Relaxed structures from a DFT study of cyclo[CH2CH2CH2CH2CHCH] adsorbed on Si-terminated tetragonal MoSi2(112)

They can include metastable forms and reference structures, such as a clean host or a free molecule. Learned potentials proposed many of the starting structures, and made any amorphous part.

A slab (C6H10Mo24Si60), relaxed in rev-vdW-DF2 with the first 48 atoms held:
100
Lattice="12.8556 0 0 -3.222 9.6417 0 0 0 27.5" pbc="T T F"
Si 3.178 3.18 6
Si 9.606 3.18 6
Si -0.039 6.394 6
Si 6.389 6.394 6
Si 3.172 9.608 6
Si 9.6 9.608 6
Si 5.609 2.397 6.673
Si 12.036 2.397 6.673
Si 2.392 5.611 6.673
Si 8.82 5.611 6.673
Si -0.825 8.825 6.673
Si 5.603 8.825 6.673
Mo 1.581 1.583 7.321
Mo 8.009 1.583 7.321
Mo 4.793 4.797 7.321
Mo 11.22 4.797 7.321
Mo 1.576 8.011 7.321
Mo 8.004 8.011 7.321
Si 3.982 0.769 7.968
Si 10.41 0.769 7.968
Si 0.765 3.983 7.968
Si 7.193 3.983 7.968
Si 3.977 7.197 7.968
Si 10.404 7.197 7.968
Si 3.196 3.199 8.641
Si 9.624 3.199 8.641
Si -0.02 6.413 8.641
Si 6.407 6.413 8.641
Si 3.191 9.627 8.641
Si 9.619 9.627 8.641
Mo 5.597 2.385 9.289
Mo 12.024 2.385 9.289
Mo 2.38 5.599 9.289
Mo 8.808 5.599 9.289
Mo -0.836 8.813 9.289
Mo 5.591 8.813 9.289
Si 1.57 1.571 9.937
Si 7.997 1.571 9.937
Si 4.781 4.785 9.937
Si 11.209 4.785 9.937
Si 1.564 7.999 9.937
Si 7.992 7.999 9.937
Si 4 0.787 10.609
Si 10.428 0.787 10.609
Si 0.784 4.001 10.609
Si 7.212 4.001 10.609
Si 3.995 7.215 10.609
Si 10.423 7.215 10.609
Mo 3.187 3.196 11.259
Mo 9.609 3.19 11.261
Mo -0.02 6.399 11.271
Mo 6.392 6.407 11.263
Mo 3.186 9.61 11.259
Mo 9.63 9.635 11.332
Si 5.612 2.398 11.843
Si 12.056 2.38 11.846
Si 2.39 5.615 11.847
Si 8.812 5.611 11.848
Si -0.836 8.832 11.892
Si 5.609 8.818 11.856
Si 1.61 1.6 12.653
Si 8.002 1.572 12.713
Si 4.787 4.79 12.716
Si 11.19 4.808 12.699
Si 1.583 8.005 12.717
Si 7.989 8.013 12.727
Mo 4.029 0.798 13.149
Mo 10.434 7.218 13.139
Mo 10.459 0.809 13.174
Mo 0.804 4.028 13.169
Mo 7.221 4.021 13.175
Mo 4.01 7.237 13.179
Si 3.173 3.142 13.854
Si 9.526 3.22 13.857
Si -0.029 6.368 13.857
Si 6.367 6.432 13.866
Si 3.164 9.625 13.856
Si 9.537 9.495 14.021
Si 5.619 2.456 14.317
Si 11.841 2.716 14.269
Si 2.549 5.551 14.328
Si 8.746 5.812 14.321
Si 5.566 8.995 14.346
Si -0.552 8.669 14.436
H 1.165 1.383 15.571
C 0.736 0.388 15.771
H -2.23 7.105 16.194
C -1.329 9.074 16.152
H 11.663 1.101 16.5
H 8.378 8.233 16.668
H -0.589 9.637 16.752
C 12.534 0.534 16.878
C -1.766 7.811 16.906
H -0.873 7.303 17.307
C 8.865 8.837 17.458
H 0.119 1.147 17.689
C 10.071 8.081 18.016
H 8.108 9.002 18.242
H 9.758 7.124 18.465
H -2.323 8.679 18.824

A slab (C6H10Mo24Si60), relaxed in rev-vdW-DF2 with the first 48 atoms held:
100
Lattice="12.8556 0 0 -3.222 9.6417 0 0 0 27.5" pbc="T T F"
Si 3.178 3.18 6
Si 9.606 3.18 6
Si -0.039 6.394 6
Si 6.389 6.394 6
Si 3.172 9.608 6
Si 9.6 9.608 6
Si 5.609 2.397 6.673
Si 12.036 2.397 6.673
Si 2.392 5.611 6.673
Si 8.82 5.611 6.673
Si -0.825 8.825 6.673
Si 5.603 8.825 6.673
Mo 1.581 1.583 7.321
Mo 8.009 1.583 7.321
Mo 4.793 4.797 7.321
Mo 11.22 4.797 7.321
Mo 1.576 8.011 7.321
Mo 8.004 8.011 7.321
Si 3.982 0.769 7.968
Si 10.41 0.769 7.968
Si 0.765 3.983 7.968
Si 7.193 3.983 7.968
Si 3.977 7.197 7.968
Si 10.404 7.197 7.968
Si 3.196 3.199 8.641
Si 9.624 3.199 8.641
Si -0.02 6.413 8.641
Si 6.407 6.413 8.641
Si 3.191 9.627 8.641
Si 9.619 9.627 8.641
Mo 5.597 2.385 9.289
Mo 12.024 2.385 9.289
Mo 2.38 5.599 9.289
Mo 8.808 5.599 9.289
Mo -0.836 8.813 9.289
Mo 5.591 8.813 9.289
Si 1.57 1.571 9.937
Si 7.997 1.571 9.937
Si 4.781 4.785 9.937
Si 11.209 4.785 9.937
Si 1.564 7.999 9.937
Si 7.992 7.999 9.937
Si 4 0.787 10.609
Si 10.428 0.787 10.609
Si 0.784 4.001 10.609
Si 7.212 4.001 10.609
Si 3.995 7.215 10.609
Si 10.423 7.215 10.609
Mo 3.192 3.183 11.259
Mo 9.636 3.208 11.33
Mo -0.029 6.409 11.26
Mo 6.392 6.404 11.259
Mo 3.174 9.62 11.262
Mo 9.619 9.612 11.27
Si 2.396 5.614 11.844
Si 8.838 5.596 11.848
Si -0.828 8.829 11.848
Si 5.614 2.39 11.855
Si 12.023 2.405 11.9
Si 5.596 8.824 11.855
Si -1.604 4.816 12.65
Si 1.592 1.576 12.709
Si 7.991 1.581 12.723
Si 4.785 4.787 12.715
Si 1.573 8.003 12.717
Si 7.971 8.018 12.701
Mo 10.438 0.788 13.14
Mo 0.817 4.012 13.15
Mo 4.016 0.809 13.18
Mo 7.238 4.023 13.171
Mo -2.412 7.239 13.169
Mo 4.007 7.238 13.18
Si 6.376 0.004 13.863
Si 3.173 3.193 13.857
Si -0.041 6.348 13.858
Si 6.312 6.437 13.855
Si 9.606 9.57 13.854
Si 9.531 3.073 13.999
Si 5.579 2.56 14.345
Si 2.421 5.655 14.317
Si 8.625 5.926 14.276
Si -0.648 8.746 14.326
Si 5.534 9.045 14.344
Si -0.513 2.219 14.43
H 10.838 4.558 15.571
C 10.368 3.569 15.727
C 11.478 2.568 16.099
H 11.002 1.603 16.366
H 8.563 4.404 16.639
C 9.377 3.699 16.888
H -0.096 4.043 17.026
H 8.897 2.721 17.085
C -0.584 3.088 17.298
H 0.221 2.383 17.57
H 10.492 5.217 17.934
C 10.131 4.191 18.134
C 11.325 3.297 18.49
H 10.951 2.31 18.819
H 9.44 4.26 18.99
H -0.981 3.726 19.343

A slab (C6H10Mo24Si60), relaxed in rev-vdW-DF2 with the first 48 atoms held:
100
Lattice="12.8556 0 0 -3.222 9.6417 0 0 0 27.5" pbc="T T F"
Si 3.178 3.18 6
Si 9.606 3.18 6
Si -0.039 6.394 6
Si 6.389 6.394 6
Si 3.172 9.608 6
Si 9.6 9.608 6
Si 5.609 2.397 6.673
Si 12.036 2.397 6.673
Si 2.392 5.611 6.673
Si 8.82 5.611 6.673
Si -0.825 8.825 6.673
Si 5.603 8.825 6.673
Mo 1.581 1.583 7.321
Mo 8.009 1.583 7.321
Mo 4.793 4.797 7.321
Mo 11.22 4.797 7.321
Mo 1.576 8.011 7.321
Mo 8.004 8.011 7.321
Si 3.982 0.769 7.968
Si 10.41 0.769 7.968
Si 0.765 3.983 7.968
Si 7.193 3.983 7.968
Si 3.977 7.197 7.968
Si 10.404 7.197 7.968
Si 3.196 3.199 8.641
Si 9.624 3.199 8.641
Si -0.02 6.413 8.641
Si 6.407 6.413 8.641
Si 3.191 9.627 8.641
Si 9.619 9.627 8.641
Mo 5.597 2.385 9.289
Mo 12.024 2.385 9.289
Mo 2.38 5.599 9.289
Mo 8.808 5.599 9.289
Mo -0.836 8.813 9.289
Mo 5.591 8.813 9.289
Si 1.57 1.571 9.937
Si 7.997 1.571 9.937
Si 4.781 4.785 9.937
Si 11.209 4.785 9.937
Si 1.564 7.999 9.937
Si 7.992 7.999 9.937
Si 4 0.787 10.609
Si 10.428 0.787 10.609
Si 0.784 4.001 10.609
Si 7.212 4.001 10.609
Si 3.995 7.215 10.609
Si 10.423 7.215 10.609
Mo -0.027 6.407 11.25
Mo 3.185 9.616 11.25
Mo 3.188 3.188 11.274
Mo 9.635 3.189 11.266
Mo 6.396 6.419 11.256
Mo 9.607 9.613 11.264
Si 2.386 5.623 11.848
Si 8.778 5.639 11.83
Si 5.592 8.84 11.848
Si 12.061 2.345 11.851
Si 5.602 2.401 11.873
Si -0.807 8.831 11.853
Si 8.016 1.583 12.631
Si -1.576 4.851 12.564
Si 4.809 4.764 12.739
Si 8.033 7.986 12.74
Si 1.558 1.585 12.807
Si 1.572 7.999 12.787
Mo 7.239 4.007 13.097
Mo 4.031 0.8 13.181
Mo 10.429 0.804 13.184
Mo 0.777 4.025 13.177
Mo -2.402 7.217 13.168
Mo 4.021 7.227 13.169
Si 3.211 9.552 13.824
Si 3.226 3.119 13.888
Si 6.447 6.264 13.881
Si -0.002 6.421 13.856
Si 9.562 9.634 13.887
Si 11.614 2.847 14.202
Si 9.256 5.204 14.163
Si 2.601 5.495 14.302
Si 5.936 8.586 14.285
Si -0.851 8.951 14.317
Si 6.038 2.201 14.474
Si 9.111 2.758 14.513
H 8.457 1.094 16.142
C 8.303 2.191 16.193
C 6.769 2.436 16.253
H 6.603 3.515 16.443
H 6.337 0.558 17.243
C 6.171 1.638 17.416
H 5.079 1.787 17.466
H 10.052 2.522 17.456
C 8.961 2.687 17.485
H 8.806 3.778 17.586
H 8.637 0.89 18.632
C 8.354 1.956 18.694
C 6.826 2.069 18.737
H 6.546 3.119 18.939
H 6.428 1.47 19.572
H 8.789 2.344 19.629
